Relaxed structures: amorphous Al62B32Mg6 oxide

A learned potential made each cell by melting and quenching, and DFT then relaxed it at 0 K.

A cell of the glass, with its volume free (Al25B13Mg2O59), relaxed in r2SCAN+rVV10:
99
Lattice="10.1849 0 0 0 10.1849 0 0 0 10.1849" pbc="T T T"
Al 4.29 0.776 0.005
B 1.371 9.049 0.237
Al 4.479 4.889 0.309
O 0.574 2.925 0.425
O 3.773 6.477 0.606
O 0.653 10.178 0.625
Al 7.677 0.999 0.686
O 5.913 1.256 0.723
Mg 1.813 6.13 0.72
O 8.291 7.086 0.979
O 1.197 7.952 1.023
O 7.8 9.418 0.994
B 7.329 8.175 1.089
Al 2.246 2.634 1.205
Al 4.451 7.937 1.211
Mg 9.652 8.779 1.433
O 3.524 3.85 1.494
O 6.163 7.644 1.482
O 5.769 5.032 1.604
O 8.457 1.991 1.886
O 4.026 0.924 2.005
Al 9.915 3.405 1.993
O 0.838 4.926 2.044
Al 7.245 5.903 1.981
B 5.471 1.272 2.184
O 8.285 4.486 2.348
O 3.689 8.764 2.481
O 1.332 2.366 2.675
Al 4.78 4.064 2.741
O 5.749 2.581 2.773
O 6.113 0.212 2.894
B 3.524 10.039 2.861
B 1.113 5.677 3.163
Al 7.582 2.778 3.259
O 2.367 6.122 3.393
O 9.305 8.472 3.374
O 7.69 6.571 3.596
O 9.441 3.157 3.896
O 2.9 0.191 3.989
O 0.05 5.998 3.972
B 6.763 0.217 4.095
B 8.489 7.575 4.091
O 0.024 0.291 4.233
Al 0.584 1.923 4.154
Al 8.711 4.912 4.227
O 4.556 4.908 4.264
B 0.082 9.155 4.257
O 7.307 1.428 4.52
O 7.121 3.94 4.676
O 6.902 9.276 4.795
Al 3.24 6.104 4.93
O 0.999 8.401 4.961
Al 2.612 9.24 5.307
O 8.711 7.601 5.434
O 3.733 7.822 5.394
O 1.061 2.542 5.716
Al 5.589 4.56 5.729
Al 0.206 6.625 5.784
O 9.311 5.1 5.918
Al 7.095 2.418 6.017
O 1.826 5.721 6.043
O 5.392 2.862 6.311
Al 7.398 8.595 6.312
Al 9.993 3.61 6.468
O 2.665 0.139 6.63
O 4.237 5.578 6.599
O 6.463 7.041 6.641
O 8.724 2.451 6.686
Al 4.736 7.535 6.848
Al 1.918 1.626 7.009
O 6.787 4.761 7.047
O 5.778 9.223 7.24
O 6.964 1.035 7.297
O 8.802 9.393 7.252
O 2.971 3.05 7.395
Al 2.689 4.848 7.37
O 0.072 7.388 7.41
B 7.022 5.986 7.464
B 5.833 0.329 7.649
Al 8.824 0.998 7.73
Al 4.631 2.789 7.922
O 0.553 4.09 7.934
B 9.619 8.437 7.947
O 0.496 1.211 8.019
O 3.723 7.684 8.21
O 4.893 1.042 8.416
O 7.619 6.382 8.602
B 0.851 4.889 8.958
O 4.898 3.978 9.125
O 2.207 5.216 9.074
B 3.371 8.593 9.088
O 9.46 8.425 9.31
O 2.101 9.044 9.27
O 8.703 1.236 9.488
Al 9.014 6.735 9.498
Al 0.368 1.404 9.758
O 0.017 5.551 9.81
O 2.772 1.634 10.039
O 4.317 9.14 10.032

A cell of the glass, with its volume free (Al25B13Mg2O59), relaxed in r2SCAN+rVV10:
99
Lattice="10.3252 0 0 0 10.3252 0 0 0 10.3252" pbc="T T T"
O 7.525 2.501 0.258
B 7.275 3.77 0.53
Al 10.297 7.455 0.494
Al 0.602 2.854 0.717
O 1.3 6.465 0.688
O 2.636 0.393 0.804
O 10.156 1.261 0.757
Al 2.805 5.779 0.848
O 8.731 6.7 0.804
O 0.247 9.121 0.865
Al 8.225 1.079 1.052
Al 3.493 1.916 1.233
Al 3.682 8.56 1.577
Al 6.665 8.741 1.631
O 2.032 2.75 1.712
O 10.053 4.008 1.681
O 3.961 6.816 1.819
O 7.282 4.29 1.877
Al 1.21 10.181 1.861
Al 8.063 5.898 2.205
O 7.694 10.035 2.233
O 5.104 9.255 2.286
O 3.022 4.937 2.507
O 6.978 7.27 2.601
O 2.393 9.03 2.712
O 7.827 1.851 2.845
O 4.119 2.23 2.894
B 10.313 4.467 2.905
B 3.954 5.887 2.857
O 0.668 0.582 3.308
Al 2.6 3.389 3.304
O 9.483 5.534 3.304
B 7.67 0.518 3.461
Al 7.394 3.417 3.555
O 0.875 3.913 3.841
O 4.743 5.853 3.904
O 7.328 5.316 4.099
Al 6.238 6.66 4.071
Mg 4.925 9.522 4.234
O 8.848 0.257 4.335
B 10.124 0.835 4.29
O 0.572 7.726 4.338
Al 1.98 8.645 4.4
O 6.611 0.231 4.458
O 6.189 3.001 4.749
B 8.671 5.24 4.674
Al 4.59 2.142 4.777
O 8.8 3.782 4.808
O 3.621 0.549 4.96
O 3.306 3.418 4.981
O 3.536 8.058 5.06
O 6.235 7.974 5.177
O 0.148 1.625 5.331
Al 0.079 3.337 5.486
O 8.987 6.079 5.691
Al 9.888 7.533 5.68
O 1.683 9.781 5.849
B 2.622 0.512 5.941
Al 7.776 10.132 5.886
B 3.805 7.244 6.157
O 9.201 9.083 6.284
Al 2.939 4.37 6.434
O 3.303 6.048 6.393
Al 6.647 2.772 6.486
B 5.933 8.308 6.476
O 5.137 1.91 6.627
O 1.203 4.183 6.576
O 7.898 1.456 6.708
O 2.513 1.358 6.966
O 4.785 7.792 7.074
O 6.599 9.296 7.089
O 0.581 7.621 7.203
Al 0.412 9.604 7.194
B 9.103 1.733 7.377
O 9.485 3.043 7.359
O 6.758 4.069 7.598
Al 3.96 1.74 7.921
O 3.598 3.605 7.938
O 9.807 0.717 7.962
Al 0.363 4.079 8.148
B 10.242 6.984 8.227
O 7.246 6.335 8.269
B 7.008 5.011 8.523
O 10.174 5.689 8.489
O 4.144 0.154 8.674
O 1.194 9.707 8.837
Mg 5.271 8.864 8.899
O 9.537 7.848 9.125
B 3.683 3.774 9.325
O 1.076 3.325 9.482
Al 2.775 9.84 9.546
Al 7.84 7.235 9.639
Al 9.952 10.254 9.751
O 3.988 2.534 9.923
O 7.023 4.755 9.927
O 3.618 4.942 9.945
O 8.251 10.242 10.051
O 3.588 8.427 10.16
O 6.521 8.187 10.285

A cell of the glass, with its volume free (Al25B13Mg2O59), relaxed in r2SCAN+rVV10:
99
Lattice="10.272 0 0 0 10.272 0 0 0 10.272" pbc="T T T"
Al 9.103 4.614 0.081
Al 8.235 0.871 0.194
O 3.359 9.767 0.213
O 8.749 7.689 0.329
O 9.728 10.135 0.33
O 4.436 3.78 0.427
O 7.402 4.303 0.554
O 5.01 7.807 1.253
O 1.347 8.504 1.365
O 8.085 1.872 1.535
Al 9.774 8.604 1.463
O 9.467 5.091 1.732
Al 4.287 9.394 1.668
O 2.161 2.745 1.76
O 4.983 0.602 2.191
B 0.989 2.582 2.172
Al 7.339 4.862 2.285
Mg 4.07 3.751 2.413
O 5.634 5.212 2.514
B 9.389 6.202 2.501
O 3.052 6.264 2.621
B 8.616 2.238 2.739
O 10.115 2.381 2.688
O 0.07 7.111 2.692
Al 4.844 6.776 2.769
O 8.796 9.223 2.824
Al 1.86 7.641 2.91
O 8.082 6.44 3.007
O 3.415 8.738 3.123
O 7.939 3.552 3.311
B 5.075 1.156 3.392
O 5.942 8.142 3.527
O 5.431 2.47 3.57
Al 7.678 8.116 3.655
O 8.22 1.346 3.896
O 2.967 3.999 4.01
Al 6.995 2.559 4.427
Al 2.906 5.716 4.375
O 0.694 9.722 4.446
Al 4.571 8.783 4.534
Al 9.218 10.193 4.514
O 4.836 0.413 4.571
O 4.445 6.56 4.704
O 1.699 7.023 4.66
O 8.085 8.927 5.217
O 0.86 2.327 5.33
Al 2.191 3.395 5.427
B 1.418 9.393 5.535
O 2.836 9.564 5.626
Al 3.832 0.729 6.015
O 9.377 0.933 6.127
O 9.548 5.909 6.075
Al 0.889 6.328 6.083
O 5.363 8.707 6.131
O 6.794 2.572 6.165
O 2.178 5.028 6.157
Al 5.269 6.178 6.234
B 10.269 1.961 6.306
O 3.395 2.399 6.287
O 6.923 6.674 6.328
O 5.269 4.427 6.573
Al 7.188 8.428 6.682
O 0.773 8.923 6.665
B 6.508 3.687 7.126
Mg 7.822 1.297 7.255
Al 8.326 5.922 7.28
O 4.083 6.886 7.344
O 0.047 2.688 7.494
Al 4.257 8.718 7.51
Al 4.215 3.275 7.568
O 7.615 4.355 7.564
O 4.189 0.319 7.673
O 1.378 6.916 7.718
O 7.014 9.9 7.737
B 1.313 8.384 7.846
O 8.249 7.675 8.123
Al 2.84 6.058 8.254
O 2.628 8.886 8.29
O 5.81 3.071 8.387
B 9.764 2.571 8.749
O 3.24 4.385 8.67
O 8.686 1.692 8.941
O 5.445 8.592 8.908
Al 2.993 0.52 9.045
B 6.458 9.595 8.967
O 9.126 5.864 9.112
O 0.57 8.671 9.134
O 1.208 0.696 9.15
O 3.392 2.225 9.188
O 5.792 5.858 9.316
B 8.723 7.192 9.347
B 0.377 10.021 9.57
B 3.546 3.444 9.733
O 10.133 3.378 9.764
Al 5.998 4.244 9.794
O 3.143 6.887 9.826
Al 4.95 7.176 9.919
Al 2.238 8.38 10.129
O 6.819 10.177 10.108

A cell of the glass, with its volume free (Al25B13Mg2O59), relaxed in r2SCAN+rVV10:
99
Lattice="10.3852 0 0 0 10.3852 0 0 0 10.3852" pbc="T T T"
O 3.998 7.591 0.189
O 6.667 5.346 0.332
Al 0.339 6.631 0.353
O 1.512 7.911 0.429
O 8.165 1.021 0.513
B 8.675 2.189 0.816
O 3.911 1.633 0.95
O 6.377 8.735 1.073
Al 2.928 8.633 1.171
O 9.767 5.499 1.308
B 6.081 4.858 1.493
O 4.832 5.513 1.613
O 1.038 3.282 2.108
O 8.881 2.487 2.178
O 0.794 0.875 2.289
O 6.625 4.008 2.337
Al 9.905 4.079 2.307
B 6.164 9.302 2.324
O 2.814 9.953 2.433
B 1.432 2.076 2.5
O 5.397 10.357 2.548
Al 4.133 1.176 2.611
O 2.93 7.437 2.65
B 1.467 10.196 2.854
Al 3.917 6.037 3.026
O 8.464 0.261 3.134
B 8.345 1.583 3.209
O 2.571 1.944 3.307
O 6.656 8.568 3.414
O 1.036 9.355 3.81
O 4.851 2.421 3.88
Al 6.392 3.335 3.949
O 9.529 4.517 3.942
O 3.372 4.759 4.104
Al 2.457 8.342 4.109
O 7.73 2.227 4.23
O 4.872 6.856 4.256
Al 7.983 9.515 4.375
Al 3.17 3.005 4.58
Mg 8.352 5.98 4.661
O 6.628 4.811 4.937
Al 5.429 8.436 4.893
O 8.617 7.961 5.051
O 3.734 9.269 5.061
O 1.505 3.796 5.347
O 2.14 7.049 5.275
O 6.402 9.895 5.387
Al 10.132 3.906 5.489
Al 5.384 5.81 5.607
Al 2.451 5.3 5.687
O 8.951 10.143 5.831
O 3.199 1.961 6.057
Al 3.386 0.19 6.243
B 9.172 8.674 6.24
B 6.058 0.418 6.334
O 9.286 5.328 6.256
O 5.955 7.345 6.356
O 4.067 5.171 6.545
O 9.508 2.656 6.609
Al 8.519 1.224 6.677
O 6.765 1.524 6.678
O 0.079 8.402 6.669
Al 1.384 7.378 6.856
O 4.933 0.281 7.094
O 1.409 5.665 7.166
O 2.15 0.261 7.476
B 8.888 5.252 7.534
O 8.309 8.45 7.457
Al 7.014 7.329 7.733
Al 2.471 2.103 7.805
O 5.305 3.639 7.995
B 4.2 4.51 7.964
O 7.716 5.74 8.022
O 2.929 3.847 8.108
Al 5.421 1.912 8.233
O 2.343 7.999 8.213
O 8.614 1.199 8.488
Al 1.304 4.489 8.508
O 9.698 4.578 8.46
O 0.965 2.672 8.607
Al 9.609 2.684 8.62
O 4.224 5.709 8.95
Al 1.803 9.606 8.872
O 3.762 1.607 8.99
Al 9.283 8.742 8.976
O 0.168 9.807 9.235
O 6.358 1.088 9.391
O 6.341 7.67 9.367
Al 2.792 6.827 9.492
B 7.661 0.716 9.599
O 7.764 9.527 9.643
O 9.387 7.161 9.729
O 1.533 5.602 9.851
Mg 8.503 5.268 10.069
B 3.581 0.979 10.226
B 6.801 8.717 10.187
O 2.97 10.081 10.192
O 9.016 3.163 10.306
Al 5.259 6.389 10.253
